Relaxed structures: Pm-3n Cr3Si(100) on Cmcm LaRh(010)

4 cells of Cr3Si(100) on 5 of LaRh(010), with [001] along [201]; the film is strained by +2.6% and −0.7% in the plane and −0.3% along its normal. The learned potential PET-MAD placed the film on the substrate, for up to three pairs of terminations. DFT then relaxed up to 6 Å on each side of the interface, with the rest of the substrate held and the rest of the film rigid, and the same atoms of each slab alone.

The interface (72 Cr, 20 La, 20 Rh and 24 Si atoms), relaxed in r2SCAN+rVV10:
136
Lattice="-7.9319 4.0978 0 -3.966 -8.1957 0 0 0 36" pbc="T T F"
La -5.954 -7.168 6.514
La -9.92 -3.07 6.514
La -5.954 -3.07 6.514
La -1.988 -3.07 6.514
La -5.954 1.028 6.514
Rh -7.944 -5.124 7.087
Rh -3.978 -5.124 7.087
Rh -7.944 -1.026 7.087
Rh -3.978 -1.026 7.087
Rh -7.944 3.072 7.087
Rh -3.966 -7.171 9.092
Rh -7.932 -3.073 9.092
Rh -3.966 -3.073 9.092
Rh -7.932 1.025 9.092
Rh -3.966 1.025 9.092
La -5.954 -5.119 9.616
La -9.92 -1.022 9.616
La -5.954 -1.021 9.616
La -1.988 -1.022 9.616
La -5.954 3.076 9.616
La -3.989 -7.114 12.136
La -3.961 -3.172 12.143
La -7.889 -3.135 12.071
La -4.014 1.046 12.05
La -7.919 1.067 12.338
Rh -9.989 -4.972 12.738
Rh -9.782 -1.105 12.706
Rh -2.042 -0.896 12.749
Rh -5.969 -5.158 12.799
Rh -5.956 -0.834 12.841
Rh -1.712 -2.798 14.941
La -3.982 -1.274 14.948
Rh -6.218 -6.868 15.066
Rh -9.66 -3.343 15.083
La -7.163 -2.295 15.289
La -0.333 -0.48 15.342
La -4.754 2.219 15.273
La -2.925 -5.019 15.353
Rh -5.547 -4.371 15.388
Rh -7.012 0.63 15.36
Si -2.762 0.515 17.397
Si -4.773 -3.517 17.484
Cr -4.769 -6.138 17.642
Cr -6.776 -5.084 17.639
Cr -8.669 0.963 17.582
Cr -8.736 -4.077 17.694
Cr -10.729 -3.093 17.703
Cr -2.778 -2.034 17.666
Si -8.769 -1.545 17.698
Cr -6.736 -0.017 17.676
Si -6.718 2.521 17.676
Cr -4.682 -1.039 17.794
Cr -2.808 -4.596 18.593
Cr -6.747 -2.541 18.618
Cr -0.799 -0.513 18.584
Cr -4.735 1.51 18.604
Cr -6.252 -6.662 19.74
Cr -5.264 -4.602 19.747
Si -3.783 -6.653 19.826
Cr -10.212 -4.6 19.836
Si -7.738 -4.613 19.825
Cr -9.242 -2.577 19.846
Cr -4.265 -2.568 19.802
Si -1.774 -2.568 19.783
Cr -8.242 -0.5 19.836
Cr -3.254 -0.505 19.786
Cr -7.243 1.526 19.831
Si -5.767 -0.506 19.859
Cr -2.78 -4.605 20.828
Cr -6.757 -2.563 20.838
Cr -0.796 -0.519 20.824
Cr -4.754 1.539 20.835
Cr -4.767 -6.142 22.021
Cr -6.743 -5.131 22.022
Cr -8.732 -4.094 22.036
Si -4.767 -3.594 21.999
Cr -10.71 -3.079 22.035
Cr -2.776 -2.048 22.019
Si -8.731 -1.535 22.028
Cr -4.752 -1.033 22.031
Cr -6.749 0.007 22.047
Si -2.773 0.516 21.996
Cr -8.729 1.022 22.031
Si -6.746 2.562 22.022
Cr -2.782 -4.612 23.138
Cr -6.747 -2.563 23.138
Cr -0.799 -0.514 23.138
Cr -4.765 1.535 23.138
Cr -6.255 -6.656 24.245
Si -3.772 -6.659 24.244
Cr -10.221 -4.607 24.245
Si -7.738 -4.61 24.244
Cr -5.254 -4.611 24.244
Cr -9.22 -2.562 24.244
Cr -4.272 -2.558 24.245
Si -1.789 -2.561 24.244
Cr -8.238 -0.509 24.245
Si -5.755 -0.512 24.244
Cr -3.271 -0.513 24.244
Cr -7.237 1.535 24.244
Cr -2.778 -4.613 25.294
Cr -6.744 -2.564 25.294
Cr -0.795 -0.515 25.294
Cr -4.761 1.534 25.294
Si -4.762 -3.587 26.43
Si -8.728 -1.538 26.43
Si -2.779 0.511 26.43
Si -6.745 2.56 26.43
Cr -4.761 -6.147 26.475
Cr -6.746 -5.124 26.463
Cr -8.727 -4.098 26.475
Cr -10.712 -3.075 26.463
Cr -2.778 -2.049 26.475
Cr -4.763 -1.027 26.463
Cr -6.744 0 26.475
Cr -8.729 1.022 26.463
Cr -2.776 -4.614 27.633
Cr -6.742 -2.565 27.633
Cr -0.793 -0.516 27.633
Cr -4.759 1.533 27.633
Cr -6.275 -6.727 28.634
Cr -10.241 -4.678 28.634
Cr -5.198 -4.551 28.644
Cr -4.292 -2.63 28.634
Cr -9.164 -2.503 28.644
Cr -8.258 -0.581 28.634
Cr -3.215 -0.454 28.644
Cr -7.181 1.595 28.644
Si -3.76 -6.67 28.733
Si -7.726 -4.621 28.733
Si -1.777 -2.572 28.733
Si -5.743 -0.523 28.733
Cr -2.945 -4.546 29.632
Cr -6.911 -2.497 29.632
Cr -0.962 -0.448 29.632
Cr -4.928 1.601 29.632

The strained slab of Pm-3n Cr3Si(100) alone (72 Cr and 24 Si atoms), relaxed in r2SCAN+rVV10:
96
Lattice="-7.9319 4.0978 0 -3.966 -8.1957 0 0 0 25.6" pbc="T T F"
Si -4.791 -3.645 6.733
Si -8.757 -1.596 6.733
Si -2.809 0.451 6.733
Si -6.775 2.5 6.733
Cr -4.865 -6.136 6.965
Cr -6.701 -5.253 6.966
Cr -8.831 -4.087 6.965
Cr -10.667 -3.204 6.966
Cr -2.879 -2.04 6.966
Cr -4.721 -1.154 6.967
Cr -6.845 0.009 6.966
Cr -8.687 0.895 6.967
Cr -2.808 -4.671 7.762
Cr -6.774 -2.622 7.762
Cr -0.826 -0.573 7.762
Cr -4.792 1.476 7.762
Cr -6.286 -6.727 9.027
Si -3.801 -6.719 9.042
Cr -10.252 -4.678 9.027
Si -7.767 -4.67 9.042
Cr -5.28 -4.663 9.027
Cr -9.246 -2.614 9.027
Cr -4.303 -2.628 9.027
Si -1.818 -2.621 9.043
Cr -8.269 -0.58 9.027
Si -5.784 -0.572 9.043
Cr -3.298 -0.565 9.027
Cr -7.264 1.484 9.027
Cr -2.809 -4.671 10.046
Cr -6.775 -2.622 10.046
Cr -0.826 -0.572 10.046
Cr -4.792 1.477 10.046
Cr -4.798 -6.198 11.248
Cr -6.768 -5.192 11.248
Cr -8.764 -4.149 11.248
Si -4.791 -3.645 11.225
Cr -10.734 -3.143 11.248
Cr -2.815 -2.1 11.248
Si -8.757 -1.597 11.225
Cr -4.785 -1.094 11.248
Cr -6.781 -0.051 11.248
Si -2.809 0.452 11.225
Cr -8.751 0.955 11.248
Si -6.775 2.501 11.225
Cr -2.81 -4.671 12.351
Cr -6.776 -2.622 12.351
Cr -0.827 -0.573 12.351
Cr -4.793 1.476 12.351
Cr -6.283 -6.715 13.458
Si -3.801 -6.718 13.457
Cr -10.249 -4.667 13.458
Si -7.767 -4.669 13.457
Cr -5.283 -4.671 13.457
Cr -9.249 -2.622 13.457
Cr -4.3 -2.618 13.458
Si -1.818 -2.621 13.457
Cr -8.266 -0.569 13.458
Si -5.784 -0.572 13.457
Cr -3.3 -0.573 13.457
Cr -7.266 1.476 13.457
Cr -2.806 -4.672 14.507
Cr -6.772 -2.623 14.507
Cr -0.823 -0.574 14.507
Cr -4.789 1.475 14.507
Si -4.79 -3.646 15.643
Si -8.756 -1.598 15.643
Si -2.807 0.451 15.643
Si -6.773 2.5 15.643
Cr -4.79 -6.206 15.688
Cr -6.775 -5.184 15.676
Cr -8.756 -4.157 15.688
Cr -10.741 -3.135 15.676
Cr -2.807 -2.108 15.688
Cr -4.792 -1.086 15.676
Cr -6.773 -0.06 15.688
Cr -8.758 0.963 15.676
Cr -2.805 -4.673 16.846
Cr -6.771 -2.624 16.846
Cr -0.822 -0.575 16.846
Cr -4.788 1.474 16.846
Cr -6.303 -6.787 17.847
Cr -10.269 -4.738 17.847
Cr -4.32 -2.689 17.847
Cr -8.286 -0.64 17.847
Si -3.788 -6.729 17.947
Si -7.754 -4.681 17.947
Cr -5.227 -4.611 17.857
Cr -9.193 -2.562 17.857
Si -1.805 -2.632 17.947
Si -5.771 -0.583 17.947
Cr -3.244 -0.513 17.857
Cr -7.21 1.536 17.857
Cr -2.974 -4.605 18.845
Cr -6.94 -2.556 18.845
Cr -0.991 -0.507 18.845
Cr -4.957 1.542 18.845

The interface (72 Cr, 20 La, 20 Rh and 24 Si atoms), relaxed in r2SCAN+rVV10:
136
Lattice="-7.9319 4.0978 0 -3.966 -8.1957 0 0 0 35.84" pbc="T T F"
La -5.954 -7.168 6.586
La -9.92 -3.07 6.586
La -5.954 -3.07 6.586
La -1.988 -3.07 6.586
La -5.954 1.028 6.586
Rh -7.944 -5.124 7.159
Rh -3.978 -5.124 7.159
Rh -7.944 -1.026 7.159
Rh -3.978 -1.026 7.159
Rh -7.944 3.072 7.159
Rh -3.966 -7.171 9.165
Rh -7.932 -3.073 9.165
Rh -3.966 -3.073 9.165
Rh -7.932 1.025 9.165
Rh -3.966 1.025 9.165
La -5.954 -5.119 9.688
La -9.92 -1.022 9.688
La -5.954 -1.021 9.688
La -1.988 -1.022 9.688
La -5.954 3.076 9.688
La -7.99 -3.103 12.094
La -4.008 1.052 12.146
La -3.99 -7.174 12.199
La -3.859 -3.004 12.322
La -7.921 1.036 12.434
Rh -5.923 -4.889 12.65
Rh -9.881 -1.085 12.819
Rh -2.095 -0.889 12.866
Rh -6.005 2.686 13.008
Rh -6.053 -1.865 13.474
Rh -5.996 -6.721 14.674
Rh -10.052 -3.404 14.722
La -7.737 -4.76 15.191
La -8.138 -1.244 15.303
La -4.446 -0.186 15.264
La -3.745 -4.997 15.388
La -0.588 -0.693 15.516
Rh -2.082 -2.894 15.724
Rh -5.834 -3.057 16.123
Rh -6.081 1.97 16.066
Cr -5.88 -5.951 17.244
Cr -9.959 -3.631 17.224
Cr -3.887 -1.868 17.326
Cr -7.873 0.435 17.337
Si -2.978 0.288 18.123
Si -4.938 -3.872 18.233
Si -8.879 -1.684 18.234
Cr -8.387 -5.762 18.285
Cr -7.447 -3.763 18.294
Cr -2.448 -3.797 18.306
Cr -6.384 -1.646 18.279
Cr -5.463 0.328 18.297
Si -6.93 2.479 18.256
Cr -4.477 -7.852 18.421
Cr -3.423 -5.836 18.393
Cr -1.471 -1.7 18.363
Cr -5.958 -5.838 19.383
Cr -9.888 -3.743 19.391
Cr -3.952 -1.744 19.383
Cr -7.903 0.371 19.392
Si -7.916 -4.784 20.517
Cr -3.953 -4.28 20.519
Cr -5.923 -3.256 20.48
Si -1.971 -2.745 20.517
Cr -7.91 -2.218 20.498
Cr -9.882 -1.199 20.519
Si -5.927 -0.69 20.517
Cr -1.986 -0.176 20.507
Cr -3.939 0.844 20.478
Cr -5.936 1.874 20.492
Cr -7.913 2.898 20.534
Si -3.949 -6.833 20.555
Cr -5.94 -5.805 21.652
Cr -9.888 -3.764 21.651
Cr -3.953 -1.717 21.661
Cr -7.908 0.34 21.664
Cr -4.439 -7.861 22.742
Cr -8.405 -5.812 22.742
Cr -3.457 -5.808 22.743
Cr -7.422 -3.759 22.743
Si -4.94 -3.762 22.742
Cr -2.456 -3.763 22.742
Si -8.906 -1.713 22.742
Cr -6.422 -1.714 22.742
Cr -1.474 -1.71 22.743
Cr -5.439 0.339 22.743
Si -2.957 0.336 22.742
Si -6.923 2.385 22.742
Cr -5.931 -5.811 23.849
Cr -9.898 -3.762 23.849
Cr -3.949 -1.713 23.849
Cr -7.915 0.336 23.849
Si -3.948 -6.833 24.954
Si -7.914 -4.784 24.954
Cr -3.936 -4.283 24.953
Cr -5.944 -3.237 24.953
Si -1.965 -2.735 24.954
Cr -7.902 -2.234 24.953
Cr -9.91 -1.188 24.953
Si -5.931 -0.686 24.954
Cr -1.953 -0.185 24.953
Cr -3.961 0.861 24.953
Cr -5.919 1.864 24.953
Cr -7.927 2.91 24.953
Cr -5.932 -5.81 26.116
Cr -9.898 -3.761 26.116
Cr -3.949 -1.713 26.116
Cr -7.915 0.336 26.116
Si -4.941 -3.76 27.127
Si -8.907 -1.711 27.127
Si -2.958 0.338 27.127
Si -6.924 2.387 27.127
Cr -4.431 -7.838 27.164
Cr -8.397 -5.789 27.164
Cr -3.466 -5.829 27.165
Cr -7.431 -3.78 27.165
Cr -2.448 -3.74 27.164
Cr -6.414 -1.691 27.164
Cr -1.482 -1.731 27.165
Cr -5.448 0.317 27.165
Cr -5.931 -5.807 28.432
Cr -9.896 -3.758 28.432
Cr -3.948 -1.709 28.432
Cr -7.913 0.34 28.432
Cr -3.877 -4.33 29.203
Cr -6.005 -3.196 29.206
Cr -7.843 -2.281 29.203
Cr -9.971 -1.147 29.206
Cr -1.894 -0.233 29.203
Cr -4.022 0.902 29.206
Cr -5.86 1.816 29.203
Cr -7.988 2.951 29.206
Si -3.95 -6.834 29.436
Si -7.916 -4.785 29.436
Si -1.967 -2.736 29.436
Si -5.933 -0.687 29.436

The strained slab of Pm-3n Cr3Si(100) alone (72 Cr and 24 Si atoms), relaxed in r2SCAN+rVV10:
96
Lattice="-7.9319 4.0978 0 -3.966 -8.1957 0 0 0 25.6" pbc="T T F"
Cr -5.784 -5.911 6.734
Cr -10.073 -3.712 6.735
Cr -4.109 -1.669 6.737
Cr -7.776 0.24 6.735
Si -4.953 -3.788 7.587
Si -8.917 -1.739 7.582
Si -2.968 0.311 7.582
Si -6.936 2.357 7.587
Cr -4.441 -7.884 7.755
Cr -8.419 -5.846 7.759
Cr -3.475 -5.84 7.758
Cr -7.435 -3.78 7.76
Cr -2.47 -3.796 7.758
Cr -6.424 -1.738 7.756
Cr -1.488 -1.731 7.758
Cr -5.457 0.305 7.758
Cr -5.943 -5.837 8.779
Cr -9.907 -3.792 8.782
Cr -3.958 -1.743 8.783
Cr -7.926 0.309 8.779
Si -3.96 -6.863 9.944
Si -7.924 -4.815 9.931
Cr -3.964 -4.296 9.9
Cr -5.935 -3.284 9.9
Si -1.975 -2.766 9.931
Cr -7.935 -2.254 9.898
Cr -9.897 -1.228 9.9
Si -5.943 -0.716 9.944
Cr -1.986 -0.206 9.899
Cr -3.948 0.82 9.9
Cr -5.947 1.851 9.899
Cr -7.918 2.862 9.9
Cr -5.947 -5.836 11.069
Cr -9.903 -3.793 11.068
Cr -3.954 -1.744 11.069
Cr -7.93 0.311 11.069
Cr -4.449 -7.89 12.148
Cr -8.415 -5.841 12.148
Cr -3.467 -5.837 12.149
Cr -7.433 -3.788 12.149
Si -4.95 -3.791 12.148
Cr -2.466 -3.792 12.148
Si -8.916 -1.742 12.148
Cr -6.432 -1.743 12.148
Cr -1.484 -1.739 12.149
Cr -5.45 0.31 12.149
Si -2.967 0.307 12.148
Si -6.933 2.356 12.148
Cr -5.942 -5.84 13.255
Cr -9.908 -3.791 13.255
Cr -3.959 -1.742 13.255
Cr -7.925 0.307 13.255
Si -3.958 -6.862 14.36
Si -7.924 -4.813 14.36
Cr -3.946 -4.312 14.359
Cr -5.954 -3.266 14.359
Si -1.975 -2.764 14.36
Cr -7.912 -2.263 14.359
Cr -9.92 -1.217 14.359
Si -5.941 -0.715 14.36
Cr -1.963 -0.214 14.359
Cr -3.971 0.832 14.359
Cr -5.929 1.834 14.359
Cr -7.937 2.881 14.359
Cr -5.942 -5.84 15.522
Cr -9.908 -3.791 15.522
Cr -3.959 -1.742 15.522
Cr -7.925 0.307 15.522
Si -4.951 -3.789 16.534
Si -8.917 -1.74 16.534
Si -2.968 0.309 16.534
Si -6.934 2.358 16.534
Cr -4.441 -7.867 16.57
Cr -3.476 -5.858 16.571
Cr -8.407 -5.818 16.57
Cr -7.441 -3.81 16.571
Cr -2.458 -3.769 16.57
Cr -1.493 -1.761 16.571
Cr -6.424 -1.72 16.57
Cr -5.458 0.288 16.571
Cr -5.941 -5.836 17.838
Cr -9.907 -3.787 17.838
Cr -3.958 -1.738 17.838
Cr -7.924 0.311 17.838
Cr -3.887 -4.359 18.609
Cr -6.015 -3.225 18.612
Cr -7.853 -2.311 18.609
Cr -9.981 -1.176 18.612
Cr -1.904 -0.262 18.609
Cr -4.032 0.873 18.612
Cr -5.87 1.787 18.609
Cr -7.998 2.922 18.612
Si -3.96 -6.863 18.843
Si -7.926 -4.814 18.843
Si -1.977 -2.765 18.843
Si -5.943 -0.716 18.843
